Relaxed surfaces of ScCu3Ni4O12 (Im-3)

Miller indices refer to the conventional cell with roughly a = 7.1 Å. A slab's termination, or an adsorbate's site, needn't be the most stable one. Unless it was free, the lattice is the bulk crystal's, which may come from another functional.

A (310) slab (15 Cu, 20 Ni, 60 O and 5 Sc atoms, net moment 20.7 μB), relaxed in r2SCAN with the first 40 atoms held:
100
Lattice="7.1039 0 0 -3.5519 11.2322 0 0 0 27.6365" pbc="T T F"
O 0 0.165 11.858
O 3.552 3.896 11.898
O -1.411 7.842 11.943
O 1.411 7.842 11.943
O 2.347 1.57 12.108
O 4.757 1.57 12.108
Ni 1.776 3.37 12.324
Ni 5.328 3.37 12.324
Cu 0 8.986 12.324
Sc 3.552 8.986 12.324
O -1.205 5.17 12.54
O 1.205 5.17 12.54
O -1.411 10.129 12.705
O 1.411 10.129 12.705
O 0 2.843 12.75
O 3.552 6.574 12.79
Cu 0 1.123 13.447
Cu 3.552 1.123 13.447
Ni -1.776 6.739 13.447
Ni 1.776 6.739 13.447
O 0 6.905 14.104
O 3.552 10.635 14.144
O 2.141 3.35 14.189
O 4.963 3.35 14.189
O -2.347 8.309 14.355
O 2.347 8.309 14.355
Sc 0 4.493 14.57
Cu 3.552 4.493 14.57
Ni -1.776 10.109 14.57
Ni 1.776 10.109 14.57
O 2.347 0.677 14.786
O 4.757 0.677 14.786
O 0 2.081 15.037
O 2.141 5.636 14.952
O 4.963 5.636 14.952
O 0 9.583 14.997
Ni 1.776 2.246 15.694
Ni 5.328 2.246 15.694
Cu 0 7.863 15.694
Cu 3.552 7.863 15.694
O 2.128 5.534 7.495
O 4.976 5.534 7.495
Cu 3.552 6.66 7.908
O 0 4.499 8.228
Sc 0 6.591 8.19
O -2.099 7.789 8.273
O 2.099 7.789 8.273
Ni 1.757 4.502 8.908
Ni 5.347 4.502 8.908
O 1.233 0.796 9.476
O 5.871 0.796 9.476
O 3.552 4.424 9.507
O 0 8.234 9.502
Cu 3.552 10.627 9.492
Cu 0 2.095 9.874
O -1.251 6.032 9.985
O 1.251 6.032 9.985
Ni -1.762 7.839 10.056
Ni 1.762 7.839 10.056
O 1.457 3.202 10.256
O 5.647 3.202 10.256
O -2.302 9.601 10.341
O 2.302 9.601 10.341
O 3.552 0.166 10.401
Sc 3.552 2.303 10.44
O 3.552 7.349 10.502
Cu 3.552 5.595 11.149
Ni 1.856 0.004 11.173
Ni 5.248 0.004 11.173
Cu 0 5.627 11.267
O 3.552 2.326 16.333
O -2.155 10.078 16.419
O 2.155 10.078 16.419
O 0 6.148 16.49
Sc 3.552 0.099 16.611
O -1.205 3.859 16.562
O 1.205 3.859 16.562
Cu 3.552 11.224 16.718
Ni 1.863 5.62 16.85
Ni 5.241 5.62 16.85
O -2.212 7.444 16.896
O 2.212 7.444 16.896
O 1.409 1.099 17.127
O 5.695 1.099 17.127
O 0 8.929 17.389
O 3.552 5.019 17.494
Cu 0 3.366 17.882
Ni -1.836 8.931 17.951
Ni 1.836 8.931 17.951
Cu 3.552 3.209 18.089
O 3.552 1.329 18.612
O 3.552 8.756 18.736
Ni 1.704 1.164 19.031
Ni 5.399 1.164 19.031
O 1.501 2.97 18.968
O 5.602 2.97 18.968
O -1.741 10.456 19.22
O 1.741 10.456 19.22
Cu 3.552 10.403 19.407
O 0 0.928 19.769

A (110) slab (9 Cu, 12 Ni, 36 O and 3 Sc atoms, net moment 12 μB), relaxed in r2SCAN with the first 24 atoms held:
60
Lattice="6.1521 0 0 -2.0507 5.8003 0 0 0 29.3082" pbc="T T F"
O -0.54 1.858 11.812
O 2.17 5.69 11.812
O 1.932 1.256 12.473
O 3.561 3.561 12.473
O -0.119 4.434 12.664
Sc 0 0 13.325
Ni 3.076 0 13.325
Ni -1.025 2.9 13.325
Cu 2.051 2.9 13.325
O 4.221 1.366 13.987
O 0.54 2.24 14.178
O 2.17 4.545 14.178
O 1.932 0.11 14.839
O 4.641 3.942 14.839
O 5.612 0.382 15.691
Ni 1.025 1.45 15.837
Cu 4.101 1.45 15.837
Cu 0 4.35 15.837
Ni 3.076 4.35 15.837
O 2.591 2.518 15.983
O 0.119 2.79 16.835
O 1.511 4.758 16.835
O 1.511 0.66 17.496
O 3.982 4.156 17.496
O 1.602 0.595 7.424
O 4.075 4.091 7.424
O 3.798 1.664 7.698
Cu -1.989 5.756 8.198
Ni 3.049 0.043 8.318
Ni 5.078 2.911 8.318
Sc 2.248 2.76 8.57
O 0.236 4.183 8.816
O 0.146 1.649 9.016
O 2.596 5.113 9.016
O 2.581 1.027 9.907
O 3.994 3.025 9.907
O 1.521 3.275 10.682
Ni 0.989 1.442 10.807
Cu 0.011 4.342 10.762
Ni 3.072 4.387 10.807
Cu 4.094 1.456 10.877
O -1.509 5.418 10.918
O 3.982 1.535 17.697
Cu 6.133 0.014 18.306
Ni -1.031 2.922 18.346
Ni 1.003 5.798 18.346
Sc 2.048 2.902 18.57
O 0.185 4.22 18.999
O 0.1 1.659 19.152
O 2.571 5.153 19.152
O 2.514 1.073 19.883
O 3.928 3.073 19.883
Cu 4.066 1.475 20.847
O 1.564 3.244 20.849
Ni 0.895 1.402 20.871
Cu 0.051 4.314 20.945
Ni 3.078 4.489 20.871
O -1.462 5.384 21.183
O -0.572 2.049 21.686
O 1.979 5.657 21.686

A (211) slab (12 Cu, 16 Ni, 48 O and 4 Sc atoms, net moment 16.2 μB), relaxed in r2SCAN with the first 32 atoms held:
80
Lattice="6.1521 0 0 0 10.0464 0 0 0 27.2711" pbc="T T F"
O 2.591 8.533 11.503
O 1.932 5.875 11.716
O 4.221 4.362 11.826
Ni 1.025 2.512 11.91
Cu 4.101 2.512 11.91
Ni 1.025 7.535 11.91
Cu 4.101 7.535 11.91
O 3.982 0.661 11.995
O 0.119 9.194 12.105
O 5.612 6.537 12.318
O 0.54 4.171 12.7
O 2.591 2.366 12.979
O 0.119 1.514 13.25
Sc 2.051 0 13.36
Ni 5.127 0 13.36
Cu 2.051 5.023 13.36
Ni 5.127 5.023 13.36
O 3.982 8.533 13.471
O 1.511 7.681 13.742
O 3.561 5.875 14.021
O 4.641 3.51 14.403
O 3.982 0.852 14.616
O 0.119 9.385 14.726
Cu 0 2.512 14.81
Ni 3.076 2.512 14.81
Cu 0 7.535 14.81
Ni 3.076 7.535 14.81
O 6.033 5.685 14.895
O 2.17 4.171 15.005
O 1.511 1.514 15.218
O 2.591 9.194 15.6
O 4.641 7.389 15.879
O 1.952 1.398 7.481
O 5.68 8.832 7.643
O 5.418 1.267 7.821
Ni 0.694 0.179 7.869
Sc 3.808 10.026 7.926
O 3.489 7.852 7.968
O 0.442 3.589 8.548
Cu 1.952 2.6 8.899
Ni 5.053 2.722 8.937
O 1.904 9.384 8.935
Cu 1.989 7.512 8.965
Ni 4.993 7.726 8.983
O 2.08 5.681 9.081
O 3.471 1.702 9.345
O 4.526 4.445 9.313
O 4.571 9.456 9.801
O 0.427 7.248 9.89
Sc 0.316 5.029 10.199
O 4.16 6.677 10.316
Ni 3.197 5.096 10.429
Ni 3.001 0.077 10.496
O 1.974 3.6 10.483
Cu 6.056 0.239 10.599
O 5.607 2.338 10.802
O 1.525 0.873 11.212
Sc 4.123 5.047 15.977
O 2.321 6.477 16.216
Ni 1.009 0.044 16.348
Cu 4.07 0.008 16.29
O 6.017 3.629 16.327
Ni 1.069 5.084 16.275
O 3.641 2.461 16.7
O 5.605 0.895 16.859
O 0.685 8.562 17.394
O 2.374 4.343 17.478
O 6.067 5.944 17.6
O 1.955 0.724 17.719
Cu 2.097 2.516 17.68
Ni 5.241 2.525 17.694
Ni 5.215 7.638 17.685
Cu 2.345 7.75 17.736
O 4.065 9.049 17.812
O 3.747 6.79 18.541
O 0.598 2.714 18.74
O 4.647 4.008 18.77
Ni 3.164 5.09 18.935
Cu 0.18 4.646 18.982
O 1.667 5.284 19.741

A (321) slab (18 Cu, 24 Ni, 72 O and 6 Sc atoms, net moment 24.2 μB), relaxed in r2SCAN with the first 49 atoms held:
120
Lattice="6.1521 0 0 -2.0507 15.3461 0 0 0 28.2283" pbc="T T F"
O 3.561 0.039 11.637
O 2.17 10.276 11.603
O 4.221 2.689 11.93
O 1.932 4.196 12.107
Cu 2.051 6.029 12.374
Ni 5.127 6.029 12.374
Ni 1.025 13.702 12.374
Cu 4.101 13.702 12.374
O 2.17 7.862 12.641
O -0.119 9.369 12.819
O 1.932 1.781 13.146
O 0.54 12.019 13.112
O -0.54 14.414 13.184
O 5.612 0.893 13.252
Sc 0 3.288 13.324
Ni 3.076 3.288 13.324
Ni -1.025 10.962 13.324
Cu 2.051 10.962 13.324
O 0.54 5.684 13.396
O 4.221 4.796 13.502
O 4.641 7.509 13.463
O 3.561 9.904 13.536
O 4.221 12.554 13.828
O 1.932 14.061 14.006
Ni 1.025 0.548 14.273
Cu 4.101 0.548 14.273
Cu 0 8.221 14.273
Ni 3.076 8.221 14.273
O 4.221 2.381 14.54
O 1.932 3.888 14.718
O 2.591 6.538 15.01
O 1.932 11.647 15.044
O 1.511 8.933 15.083
Ni 1.025 5.481 15.222
Cu 4.101 5.481 15.222
O -0.54 10.759 15.15
Sc 0 13.154 15.222
Ni 3.076 13.154 15.222
O 2.591 0.203 15.294
O 0.54 2.028 15.362
O -0.54 4.424 15.434
O -1.932 14.661 15.4
O 0.119 7.074 15.727
O 3.982 8.581 15.905
Cu 2.051 2.74 16.172
Ni 5.127 2.74 16.172
Ni 1.025 10.413 16.172
Cu 4.101 10.413 16.172
O 4.221 12.246 16.439
O 3.665 3.077 7.455
O 1.48 1.954 7.57
O -0.018 5.655 7.762
Ni 4.942 4.33 7.871
Sc 1.881 4.098 8.077
O 3.998 15.036 8.277
Cu -0.048 1.497 8.508
Ni 2.975 1.655 8.547
O -0.008 3.348 8.83
O 3.664 5.103 8.91
O 4.567 7.626 9.258
O 3.78 12.846 9.323
O 4.557 1.175 9.448
Cu -0.066 6.597 9.411
O 1.571 11.864 9.441
Ni -1.113 14.231 9.509
O 2.239 0.252 9.568
Ni 3.059 6.709 9.621
O 1.458 5.629 9.695
O 2.478 3.088 9.797
Sc 2.213 14.18 9.797
O 2.475 8.361 10.141
O 0.046 9.62 10.171
Cu 0.049 11.455 10.373
Ni 0.928 3.843 10.537
Cu 3.989 3.911 10.529
Ni 3.017 11.55 10.453
O 0.078 13.298 10.627
O 3.965 14.891 10.964
O 0.494 2.126 11.221
O -0.066 7.317 11.157
Sc 4.433 8.792 11.166
O -0.584 4.578 11.268
O 4.615 11.039 11.295
Cu 2.031 1.06 11.378
Ni 5.09 1.117 11.411
O 3.562 6.176 11.374
Ni 1.144 8.792 11.387
O 2.581 13.002 11.623
O 1.888 13.8 16.591
Sc 2.063 7.73 16.843
O 3.574 3.507 16.881
O 3.966 6.302 16.922
O 4.739 1.054 17.018
Ni 3.119 0.116 17.077
O 1.597 5.11 17.056
Ni -0.987 7.738 17.147
Cu 0.1 0.022 17.198
O 2.593 10.021 17.158
O 0.253 9.122 17.346
O 0.494 11.943 17.287
O 2.026 1.469 17.489
O -0.469 14.344 17.526
O -0.083 3.171 17.671
Cu 0.047 4.937 18.016
Ni 3.199 4.943 18.035
Cu 2.047 12.648 18.029
Ni -1.113 12.627 18.09
O 0.314 6.778 18.187
O 4.04 8.35 18.633
O 3.551 13.489 18.642
Ni 3.159 9.996 19.008
O -1.383 11.001 18.954
O 4.705 4.927 19.098
Cu 0.27 10.095 19.055
O 2.603 6.22 19.371
O 2.025 11.405 19.364
Cu 4.292 6.789 19.713
Ni 1.119 7.25 19.749
O 1.678 9.01 19.657
O -0.372 7.26 20.588
